Relaxed surfaces of OSr3N4 (I4/mmm)

Miller indices refer to the conventional cell with roughly a = 3.7 Å, c = 17.8 Å. A slab's termination, or an adsorbate's site, needn't be the most stable one. Unless it was free, the lattice is the bulk crystal's, which may come from another functional.

A (110) slab (16 N, 4 O and 12 Sr atoms), relaxed in r2SCAN+rVV10:
32
Lattice="5.301 0 0 -2.6505 9.016 0 0 0 23.3514" pbc="T T F"
N 2.65 3.745 7.599
N 0 5.27 7.6
N 2.65 2.497 7.69
Sr 0 2.769 7.699
Sr 2.65 6.244 7.7
N 0 6.519 7.691
O 0 0.003 7.911
Sr 2.65 0 7.93
N 0 2.482 10.335
Sr 2.65 2.865 10.34
N 0 3.744 10.31
N 2.65 5.272 10.309
Sr 0 6.151 10.34
N 2.65 6.534 10.334
Sr 0 0 10.406
O 2.65 0 10.355
Sr 2.65 0 12.945
O 0 0 12.997
N 2.65 2.482 13.017
Sr 0 2.865 13.012
N 2.65 3.744 13.042
N 0 5.272 13.042
Sr 2.65 6.151 13.011
N 0 6.534 13.017
Sr 0 0 15.421
O 2.65 0.003 15.44
N 0 2.497 15.661
Sr 2.65 2.769 15.652
Sr 0 6.244 15.652
N 2.65 6.519 15.661
N 0 3.745 15.752
N 2.65 5.27 15.752

A (001) slab (8 N, 2 O and 6 Sr atoms), relaxed in r2SCAN+rVV10 with the first 5 atoms held:
16
Lattice="3.7483 0 0 0 3.7483 0 0 0 30.9456" pbc="T T F"
N 0 0 12.971
Sr 1.874 1.874 13.889
N 0 0 14.23
Sr 0 0 16.716
O 1.874 1.874 16.716
Sr 1.874 1.874 7.723
O 0 0 7.869
N 1.874 1.874 10.166
Sr 0 0 10.524
N 1.874 1.874 11.427
N 0 0 19.192
Sr 1.874 1.874 19.598
N 0 0 20.454
N 1.874 1.874 22.11
Sr 0 0 22.81
N 1.874 1.874 23.372

A (112) slab (20 N, 5 O and 15 Sr atoms), relaxed in r2SCAN+rVV10:
40
Lattice="5.301 0 0 0 9.3975 0 0 0 27.6842" pbc="T T F"
N 0 5.186 7.604
Sr 2.65 6.344 7.999
N 0 6.359 8.058
O 2.65 8.555 8.982
Sr 0 8.56 9.077
N 0 1.547 9.491
Sr 2.65 1.849 9.502
N 0 2.75 9.774
N 2.65 4.282 10.057
Sr 0 5.043 10.376
N 2.65 5.476 10.488
Sr 2.65 7.84 11.428
O 0 7.998 11.418
N 2.65 0.874 12.002
Sr 0 1.211 12.154
N 2.65 2.092 12.315
N 0 3.572 12.741
Sr 2.65 4.421 12.978
N 0 4.791 13.067
O 2.65 7.144 13.838
Sr 0 7.153 13.841
N 0 0.119 14.615
Sr 2.65 0.496 14.706
N 0 1.338 14.942
N 2.65 2.82 15.369
Sr 0 3.7 15.529
N 2.65 4.038 15.683
O 0 6.309 16.264
Sr 2.65 6.469 16.254
N 2.65 8.834 17.193
Sr 0 9.267 17.307
N 2.65 0.631 17.623
N 0 2.163 17.907
Sr 2.65 3.063 18.181
N 0 3.364 18.193
Sr 0 5.75 18.607
O 2.65 5.755 18.701
N 0 7.951 19.625
Sr 2.65 7.966 19.682
N 0 9.125 20.077

A (310) slab (36 N, 9 O and 27 Sr atoms), relaxed in r2SCAN+rVV10:
72
Lattice="10.7895 0 0 4.2786 9.9049 0 0 0 24.8826" pbc="T T F"
N 4.296 2.902 7.563
N 5.305 3.594 7.645
N 9.675 6.424 7.639
N 10.707 7.077 7.561
Sr 2.055 1.543 7.778
Sr 12.81 8.612 7.78
O 10.688 0.134 7.986
Sr 7.441 5.089 8.004
N 11.527 3.302 8.939
N 1.786 3.987 8.86
Sr 3.776 5.265 8.915
Sr 8.628 8.437 8.939
N 10.638 9.801 8.867
N 7.411 0.579 8.952
O 6.46 6.896 9.069
Sr 9.504 1.898 9.172
Sr 5.778 2.339 9.946
N 2.696 0.355 9.998
N 3.74 1.072 9.98
O 8.154 3.966 9.995
Sr 10.62 5.527 9.955
N 12.599 6.884 9.972
N 13.68 7.549 9.984
Sr 5.01 8.788 9.995
N 3.746 3.889 11.218
N 4.8 4.584 11.211
N 8.96 7.301 11.249
O 10.097 1.028 11.331
Sr 1.735 2.555 11.284
N 10.015 7.992 11.251
Sr 12.031 9.307 11.298
Sr 6.873 5.954 11.379
N 5.706 0.914 12.441
N 6.756 1.604 12.441
Sr 8.833 2.969 12.441
N 10.915 4.338 12.441
N 11.966 5.029 12.441
Sr 3.224 6.375 12.441
O 5.55 7.904 12.441
Sr 7.954 9.484 12.441
Sr 4.285 9.891 13.503
N 2.071 1.368 13.633
N 3.124 2.063 13.632
Sr 5.13 3.392 13.584
O 7.552 4.899 13.551
Sr 9.916 6.523 13.599
N 11.938 7.84 13.665
N 12.995 8.532 13.672
Sr 7.043 0.415 14.937
O 9.479 1.95 14.888
Sr 11.89 3.596 14.928
N 3.13 4.874 14.911
N 4.169 5.603 14.898
Sr 6.148 7.057 14.887
N 8.278 8.277 14.885
N 9.35 8.952 14.902
Sr 8.115 4.01 15.711
O 4.986 9.139 15.813
Sr 2.981 0.613 15.944
N 6.075 2.612 15.931
N 10.207 5.311 15.944
N 5.031 1.917 16.016
N 11.251 6.002 16.023
Sr 13.214 7.321 15.968
Sr 10.227 0.851 16.879
O 6.966 5.797 16.896
Sr 4.8 4.383 17.102
Sr 9.115 7.217 17.105
N 1.549 2.372 17.244
N 12.286 9.388 17.238
N 2.558 3.061 17.321
N 11.25 8.736 17.319
